Relaxed surfaces of Ga17As15 (I-43m)

Miller indices refer to the conventional cell with roughly a = 11.3 Å. A slab's termination, or an adsorbate's site, needn't be the most stable one. Unless it was free, the lattice is the bulk crystal's, which may come from another functional.

A (110) slab (30 As and 34 Ga atoms), relaxed in r2SCAN+rVV10 with the first 32 atoms held:
64
Lattice="9.7927 0 0 -3.2642 9.2326 0 0 0 27.9469" pbc="T T F"
As 6.528 2.308 10.968
Ga 8.975 2.302 10.958
As 3.261 4.611 10.962
Ga 5.708 4.613 10.978
As 0 6.924 10.968
Ga 2.446 6.919 10.978
Ga -0.821 9.229 10.958
As 6.525 9.228 10.974
As 3.261 1.152 12.96
Ga 5.708 1.165 12.968
As -0.001 3.458 12.96
Ga 2.454 3.471 12.981
Ga -0.805 5.769 12.968
As 6.537 5.77 12.968
As 3.261 8.086 12.968
Ga 5.708 8.072 12.975
As 0 0 14.966
Ga 2.446 0.011 14.966
Ga -0.805 2.31 14.966
As 6.537 2.31 14.966
Ga 3.264 4.616 14.966
Ga 5.695 4.616 14.966
As -0.001 6.933 14.966
Ga 2.454 6.908 14.966
As 3.261 1.152 16.972
Ga 5.708 1.165 16.963
As -0.001 3.458 16.972
Ga 2.454 3.471 16.95
Ga -0.805 5.769 16.963
As 6.537 5.77 16.963
As 3.261 8.086 16.963
Ga 5.708 8.072 16.956
As 6.292 2.226 6.714
As 3.171 4.484 6.732
As 0.002 6.674 6.714
Ga 0.232 0.328 7.054
Ga 8.609 2.219 7.222
Ga -0.778 8.856 7.222
Ga 5.448 4.345 7.451
Ga 2.28 6.584 7.451
Ga 5.745 1.202 8.912
Ga 2.462 3.482 8.883
Ga -0.781 5.817 8.912
Ga 5.771 8.162 8.883
As 3.289 1.147 8.968
As -0.015 3.484 8.968
As 6.55 5.823 8.991
As 3.307 8.116 8.991
As 0.022 0.031 18.94
As 6.54 2.347 18.949
As 0.033 6.948 18.949
Ga 2.475 0.028 19.038
Ga -0.799 2.343 19.038
As 3.286 4.648 18.954
Ga 5.739 4.666 19.03
Ga 2.486 6.966 19.03
Ga 5.494 0.837 20.513
Ga 2.233 3.157 20.52
Ga -1.043 5.459 20.513
Ga 5.495 7.771 20.515
As 3.177 1.032 21.176
As -0.086 3.339 21.176
As 6.439 5.648 21.188
As 3.178 7.953 21.188

A (110) slab (30 As and 34 Ga atoms), relaxed in r2SCAN+rVV10 with the first 32 atoms held:
64
Lattice="9.7927 0 0 -3.2642 9.2326 0 0 0 27.9495" pbc="T T F"
Ga 0 0 10.978
Ga 2.43 0 10.978
Ga -0.81 2.291 10.978
As 6.527 2.316 10.978
As 3.264 4.616 10.978
Ga 5.71 4.628 10.978
As 0.008 6.926 10.978
Ga 2.46 6.926 10.978
As 3.272 1.153 12.975
Ga 5.724 1.153 12.975
As -0.004 3.47 12.975
Ga 2.443 3.456 12.968
Ga -0.821 5.781 12.975
As 6.525 5.768 12.984
As 3.263 8.074 12.984
Ga 5.718 8.087 12.962
As 6.528 2.308 14.976
Ga 8.975 2.302 14.966
As 3.261 4.611 14.97
Ga 5.708 4.613 14.985
As 0 6.924 14.976
Ga 2.446 6.919 14.985
Ga -0.821 9.229 14.966
As 6.525 9.228 14.981
As 3.261 1.152 16.967
Ga 5.708 1.165 16.976
As -0.001 3.458 16.967
Ga 2.454 3.471 16.989
Ga -0.805 5.769 16.976
As 6.537 5.77 16.976
As 3.261 8.086 16.976
Ga 5.708 8.072 16.983
As 6.474 2.195 6.749
As -0.088 6.835 6.749
As 6.486 9.172 6.732
As 3.181 4.499 6.767
Ga 8.784 2.05 7.431
Ga 5.497 4.301 7.426
Ga 2.223 6.616 7.426
Ga -0.995 8.965 7.431
Ga 5.754 8.138 8.838
Ga 5.773 1.21 8.905
Ga 2.476 3.502 8.919
Ga -0.783 5.846 8.905
As 3.324 1.2 9.02
As 0.024 3.534 9.02
As 6.555 5.816 8.993
As 3.298 8.118 8.993
As 6.545 2.379 18.948
Ga 3.327 4.705 18.887
As 0.061 6.964 18.948
As 0.02 0.029 18.963
Ga 2.481 0.041 19.027
Ga -0.788 2.353 19.027
Ga 5.76 4.719 19.109
Ga 2.529 7.003 19.109
Ga 5.535 0.867 20.53
Ga 2.248 3.179 20.47
Ga -1.027 5.507 20.53
Ga 5.511 7.793 20.566
As 3.204 1.047 21.144
As -0.081 3.37 21.144
As 6.487 5.687 21.261
As 3.199 8.011 21.261

A (211) slab (45 As and 51 Ga atoms), relaxed in r2SCAN+rVV10 with the first 32 atoms held:
96
Lattice="9.7927 0 0 0 15.9914 0 0 0 26.6498" pbc="T T F"
As 6.525 1.997 11.6
Ga 8.972 1.991 11.586
As 6.527 5.99 11.589
Ga 8.983 6.011 11.601
As 6.527 10.002 11.589
Ga 8.983 9.98 11.601
As 6.525 13.994 11.6
Ga 8.972 14.001 11.586
As 0 0 12.747
Ga 2.443 4.008 12.743
As 9.789 3.992 12.742
Ga 0 7.996 12.747
Ga 2.43 7.996 12.747
Ga 2.443 11.984 12.743
As 9.789 11.999 12.742
Ga 2.446 0 12.758
As 3.261 2.006 13.899
Ga 5.708 1.997 13.912
As 3.272 5.998 13.9
Ga 5.724 5.998 13.9
As 3.272 9.993 13.9
Ga 5.724 9.993 13.9
As 3.261 13.985 13.899
Ga 5.708 13.994 13.912
Ga 8.975 4.008 15.05
Ga 8.983 7.996 15.039
Ga 8.975 11.984 15.05
As 6.537 0 15.057
Ga 8.988 0 15.057
As 6.528 3.998 15.055
As 6.527 7.996 15.063
As 6.528 11.994 15.055
As 3.048 2.891 6.796
As 3.105 5.395 6.83
As 3.105 10.596 6.83
As 3.048 13.1 6.796
Ga 5.247 2.081 7.291
Ga 5.247 13.911 7.291
Ga 5.339 5.884 7.47
Ga 5.339 10.108 7.47
Ga 6.275 0 7.816
As 6.407 7.996 8.014
As 6.555 3.958 8.133
As 6.555 12.033 8.133
Ga 8.601 0 8.308
Ga 8.901 3.956 8.515
Ga 8.778 7.996 8.461
Ga 8.901 12.036 8.515
Ga 2.553 2.073 9.145
Ga 2.553 13.918 9.145
As 0.064 1.904 9.245
Ga 2.575 5.948 9.197
As 0.075 5.998 9.21
As 0.075 9.993 9.21
Ga 2.575 10.044 9.197
As 0.064 14.088 9.245
As 3.283 0 10.327
Ga 5.773 0 10.305
As 3.268 7.996 10.356
As 3.225 3.99 10.476
Ga 5.668 3.993 10.516
Ga 5.694 7.996 10.491
As 3.225 12.002 10.476
Ga 5.668 11.998 10.516
Ga 2.354 6.035 16.143
Ga 2.354 9.957 16.143
Ga 2.464 1.973 16.235
As 9.764 2 16.246
Ga 2.464 14.019 16.235
As 9.764 13.992 16.246
As 9.718 5.999 16.277
As 9.718 9.992 16.277
As 3.372 4.065 17.208
As 3.372 11.926 17.208
As 3.383 7.996 17.251
Ga 3.371 0 17.387
Ga 5.937 0 17.431
Ga 5.946 4.019 17.478
Ga 5.982 7.996 17.479
Ga 5.946 11.973 17.478
Ga 8.786 1.942 18.565
Ga 8.849 5.968 18.619
Ga 8.849 10.024 18.619
Ga 8.786 14.05 18.565
As 6.321 1.996 18.766
Ga 1.69 3.95 18.823
As 6.421 6.001 18.801
As 6.421 9.99 18.801
Ga 1.69 12.041 18.823
As 6.321 13.995 18.766
Ga 1.719 7.996 18.879
Ga 1.664 0 19.084
As 9.342 0 20.018
As 9.526 3.936 19.984
As 9.551 7.996 20.007
As 9.526 12.055 19.984

A (321) slab (60 As and 68 Ga atoms), relaxed in r2SCAN+rVV10 with the first 48 atoms held:
128
Lattice="9.7927 0 0 -3.2642 24.4273 0 0 0 25.2908" pbc="T T F"
Ga 2.443 9.151 10.749
Ga -0.821 15.26 10.747
As 3.272 3.055 10.755
Ga 5.724 3.055 10.754
As -0.004 9.167 10.751
As 6.525 15.264 10.762
As 3.272 21.374 10.757
Ga 5.724 21.374 10.757
As 6.528 0.872 11.511
Ga 8.975 0.883 11.507
As 3.272 6.978 11.509
Ga 5.724 6.978 11.509
As 0 13.086 11.511
Ga 2.446 13.084 11.522
Ga -0.81 19.205 11.521
As 6.527 19.187 11.505
Ga 8.983 4.801 12.25
As 6.527 4.797 12.274
As 3.261 10.898 12.262
Ga 5.708 10.905 12.277
As -0.004 17.007 12.26
Ga 2.443 17.022 12.264
Ga -0.81 23.103 12.272
As 6.527 23.127 12.263
As -0.004 2.617 13.029
Ga 2.443 2.627 13.017
Ga -0.818 8.715 13.014
As 6.528 8.724 13.022
As 3.261 14.838 13.021
Ga 5.708 14.827 13.032
Ga 0 20.938 13.022
Ga 2.43 20.938 13.022
As 3.261 0.443 13.773
Ga 5.708 0.427 13.772
As -0.004 6.54 13.784
Ga 2.443 6.536 13.769
Ga -0.805 12.649 13.779
As 6.537 12.65 13.779
As 3.272 18.758 13.777
Ga 5.724 18.758 13.777
As 3.264 4.362 14.533
Ga 5.71 4.36 14.544
As -0.001 10.463 14.527
Ga 2.454 10.481 14.544
Ga -0.818 16.586 14.529
As 6.528 16.576 14.533
As 3.272 22.681 14.532
Ga 5.724 22.681 14.531
Ga 5.997 14.905 6.497
As 3.116 2.113 6.843
As 3.154 20.248 6.799
As -0.124 8.815 6.952
Ga -1.558 13.648 7.045
Ga 5.346 19.792 7.435
Ga 5.295 1.562 7.489
As 2.993 5.508 7.46
Ga 2.038 7.801 7.493
As 3.047 23.735 7.516
As -0.087 11.325 7.592
As 6.421 17.609 7.592
Ga 5.268 5.643 8.13
Ga 2.168 11.74 8.238
Ga -1.062 17.767 8.165
Ga 5.324 23.919 8.194
As -0.109 15.538 8.345
As 6.466 3.514 8.41
As 3.329 9.644 8.42
As 6.511 21.769 8.372
Ga 8.899 3.581 8.833
Ga 5.963 13.696 8.923
Ga 2.201 15.651 8.935
Ga -0.95 21.755 8.931
Ga -0.657 7.546 9.045
Ga 5.634 9.548 9.015
Ga 2.492 1.429 9.064
Ga 2.569 19.726 9.07
As -0.009 1.314 9.197
As 6.596 7.387 9.196
As 3.374 13.563 9.216
As 0.075 19.593 9.184
Ga 2.46 5.229 9.931
Ga 2.482 23.545 9.948
Ga 0.05 5.428 9.994
Ga -0.764 11.317 10.01
As 6.569 11.491 9.997
Ga 5.732 17.43 9.999
As 3.258 17.519 9.975
As 0.008 23.67 9.984
As 3.285 8.288 15.24
As 6.59 2.197 15.273
Ga 9.068 2.352 15.341
Ga 5.755 8.469 15.329
As 0.078 14.404 15.293
As 6.581 20.52 15.3
Ga -0.716 20.794 15.326
Ga 2.597 14.563 15.411
As 0.175 0.073 15.9
As 6.673 6.192 15.898
Ga 3.414 12.249 15.919
As 0.141 18.434 15.856
Ga 5.898 12.226 16.135
Ga -0.581 6.079 16.177
Ga 2.654 18.317 16.154
Ga -0.559 24.404 16.184
Ga 2.371 3.831 16.782
Ga -0.929 9.997 16.795
Ga 5.628 16.071 16.797
Ga 2.371 22.16 16.788
As -0.064 3.878 17.087
As 6.391 10.005 17.059
As 3.193 16.152 17.1
Ga 2.127 7.498 17.22
Ga -1.142 13.546 17.238
Ga 5.393 19.687 17.247
As -0.055 22.233 17.152
Ga 5.446 1.376 17.251
Ga 5.006 5.912 17.492
Ga -1.461 18.084 17.494
Ga 5.048 24.192 17.495
Ga 1.723 11.96 17.601
As 3.179 1.758 17.836
As -0.142 7.866 17.827
As 6.38 13.965 17.811
As 3.124 20.068 17.833
As 3.008 5.64 18.56
As -0.37 11.696 18.593
As 6.321 17.847 18.561
As 3.057 23.943 18.577

A (110) slab (15 As and 17 Ga atoms), relaxed in RPBE with the first 16 atoms held:
32
Lattice="10.0775 0 0 -3.3592 9.5012 0 0 0 20.1197" pbc="T T F"
As 6.718 2.375 9.036
Ga 9.236 2.369 9.025
As 3.356 4.747 9.027
Ga 5.873 4.747 9.046
As 0 7.126 9.036
Ga 2.518 7.12 9.046
Ga -0.845 9.498 9.025
As 6.716 9.497 9.044
As 3.356 1.182 11.085
Ga 5.873 1.199 11.095
As -0.004 3.559 11.085
Ga 2.521 3.566 11.097
Ga -0.828 5.937 11.095
As 6.728 5.939 11.092
As 3.356 8.323 11.092
Ga 5.873 8.306 11.101
As 3.227 1.007 6.807
As -0.126 3.378 6.807
As 6.587 5.752 6.813
As 3.227 8.128 6.813
Ga 5.609 0.809 7.469
Ga 2.258 3.193 7.464
Ga -1.107 5.558 7.469
Ga 5.611 7.935 7.463
Ga 9.017 1.972 12.647
Ga -1.147 9.159 12.647
Ga 5.892 4.344 12.857
Ga 2.132 7.003 12.857
Ga 3.541 5.008 12.966
As 6.585 9.313 13.333
As 6.676 2.097 13.364
As -0.248 6.993 13.364

A (110) slab (15 As and 17 Ga atoms), relaxed in RPBE with the first 16 atoms held:
32
Lattice="10.0775 0 0 -3.3592 9.5012 0 0 0 20.1197" pbc="T T F"
As 6.676 2.097 5.506
As -0.248 6.993 5.506
As 6.585 9.313 5.537
Ga 3.541 5.008 5.903
Ga 5.892 4.344 6.013
Ga 2.132 7.003 6.013
Ga 9.017 1.972 6.223
Ga -1.147 9.159 6.223
As 3.356 1.182 7.785
Ga 5.873 1.199 7.775
As -0.004 3.559 7.785
Ga 2.521 3.566 7.772
Ga -0.828 5.937 7.775
As 6.728 5.939 7.778
As 3.356 8.323 7.778
Ga 5.873 8.306 7.769
As 0.007 0.01 9.824
As 6.712 2.399 9.83
As 0.025 7.128 9.83
Ga 2.544 0.012 9.913
Ga -0.836 2.402 9.913
As 3.374 4.771 9.866
Ga 5.9 4.793 9.923
Ga 2.552 7.16 9.923
Ga 5.631 0.849 11.426
Ga 2.277 3.221 11.427
Ga -1.077 5.592 11.426
Ga 5.64 7.976 11.435
As 3.251 1.039 12.11
As -0.104 3.411 12.11
As 6.625 5.802 12.127
As 3.262 8.18 12.127

A (110) slab with H added as an adsorbate (15 As, 17 Ga and 1 H atoms), relaxed in RPBE with the first 16 atoms held:
33
Lattice="10.0775 0 0 -3.3592 9.5012 0 0 0 20.1197" pbc="T T F"
As 3.227 1.007 5.557
As -0.126 3.378 5.557
As 6.587 5.752 5.563
As 3.227 8.128 5.563
Ga 5.609 0.809 6.219
Ga 2.258 3.193 6.214
Ga -1.107 5.558 6.219
Ga 5.611 7.935 6.213
As 6.718 2.375 7.786
Ga 9.236 2.369 7.775
As 3.356 4.747 7.777
Ga 5.873 4.747 7.796
As 0 7.126 7.786
Ga 2.518 7.12 7.796
Ga -0.845 9.498 7.775
As 6.716 9.497 7.794
As 3.372 1.21 9.831
As 0.018 3.583 9.831
Ga 5.918 1.217 9.924
Ga 2.565 3.624 9.917
As 6.717 5.91 9.865
Ga -0.824 5.986 9.926
As 3.333 8.301 9.866
Ga 5.879 8.315 9.931
Ga 9.029 2.02 11.408
Ga -1.102 9.184 11.41
Ga 5.722 4.383 11.565
Ga 2.22 6.863 11.573
As 6.677 2.162 12.134
As -0.192 7.013 12.138
As 6.613 9.35 12.121
Ga 3.308 4.685 12.194
H 2.768 3.906 13.46

A (110) slab with H added as an adsorbate (15 As, 17 Ga and 1 H atoms), relaxed in RPBE with the first 16 atoms held:
33
Lattice="10.0775 0 0 -3.3592 9.5012 0 0 0 20.1197" pbc="T T F"
As 6.676 2.097 5.506
As -0.248 6.993 5.506
As 6.585 9.313 5.537
Ga 3.541 5.008 5.903
Ga 5.892 4.344 6.013
Ga 2.132 7.003 6.013
Ga 9.017 1.972 6.223
Ga -1.147 9.159 6.223
As 3.356 1.182 7.785
Ga 5.873 1.199 7.775
As -0.004 3.559 7.785
Ga 2.521 3.566 7.772
Ga -0.828 5.937 7.775
As 6.728 5.939 7.778
As 3.356 8.323 7.778
Ga 5.873 8.306 7.769
As 0 0.024 9.838
As 6.752 2.425 9.805
Ga -0.84 9.451 9.841
Ga -0.786 2.445 9.93
As 3.348 4.747 9.88
Ga 5.867 4.818 9.927
As 0.034 7.096 9.855
Ga 2.579 7.14 9.906
Ga 5.852 0.805 11.403
Ga -1.124 5.58 11.449
Ga 5.667 7.977 11.453
As 3.429 1.311 11.784
Ga 2.301 3.704 11.947
As 6.599 5.808 12.15
As -0.21 3.414 12.178
As 3.296 8.134 12.156
H 3.037 0.41 12.959
